Relaxed point defects in Gd2Mo3O12 (P-421m)

Each is one defect in a periodic cell, named by the atoms that it adds and removes. Nearby atoms may have rearranged, and its site needn't be the most stable one. Unless it was free, the lattice is the bulk crystal's, which may come from another functional.

One interstitial Cd atom (CdGd8Mo12O48), relaxed in r2SCAN with the lattice free:
69
Lattice="-7.3877 -7.375 -0.0003 -7.4271 7.4138 -0.0002 -0.0585 22.1832 -10.7396" pbc="T T T"
Mo -7.436 14.832 -10.704
Mo -11.112 18.486 -10.708
Mo -3.813 18.577 -10.708
Mo -7.489 22.231 -10.704
Cd -11.175 22.239 -10.024
O -7.101 13.386 -9.754
O -7.823 23.677 -9.753
O -9.685 18.161 -9.727
O -5.239 18.901 -9.727
O -7.713 16.178 -9.605
O -2.46 18.222 -9.637
O -12.464 18.84 -9.637
O -7.212 20.884 -9.605
Gd -6.017 12.526 -7.913
Gd -8.825 17.123 -7.868
Gd -1.481 17.123 -7.912
Gd -6.1 19.94 -7.868
O -11.191 12.577 -7.473
O -9.357 14.837 -7.546
O -5.989 14.81 -7.465
O -1.509 14.84 -7.463
O -12.955 14.851 -7.548
O -11.122 17.112 -7.473
O -6.523 10.156 -7.404
O -8.363 12.118 -7.405
O -3.732 12.978 -7.399
O -3.766 16.672 -7.398
O -6.492 17.628 -7.339
O -8.433 19.435 -7.34
Mo -9.674 13.239 -6.892
Mo -12.638 16.448 -6.893
Mo -2.123 13.332 -6.807
Mo -5.375 16.317 -6.807
O -8.96 9.794 -5.557
O -5.926 12.482 -5.557
O -13.528 12.701 -5.509
O -8.786 16.989 -5.509
O -9.52 6.099 -5.06
O -12.755 8.798 -5.06
O -5.123 8.958 -5.143
O -9.762 13.315 -5.142
Mo -8.98 2.254 -3.77
Mo -5.867 5.231 -3.77
Mo -8.934 9.573 -3.818
Mo -5.952 12.701 -3.818
O -5.136 3.7 -3.315
O -9.711 3.785 -3.313
O -12.033 6.454 -3.305
O -4.704 6.518 -3.282
O -2.755 8.342 -3.282
O -10.241 8.445 -3.306
O -7.418 8.821 -3.348
O -7.468 13.453 -3.348
O -5.713 11.138 -3.051
O -7.438 1.987 -2.97
O -7.408 5.498 -2.97
O -9.173 11.136 -3.05
Gd -5.141 1.399 -2.761
Gd -2.333 6.001 -2.821
Gd -9.705 6.087 -2.761
Gd -5.126 8.86 -2.821
O -8.803 -0.317 -1.02
O -6.011 0.28 -0.979
O -4.055 2.282 -0.966
O -11.447 2.423 -1.036
O -3.4 5.063 -1.035
O -10.792 5.204 -0.965
O -8.836 7.205 -0.98
O -6.044 7.803 -1.02
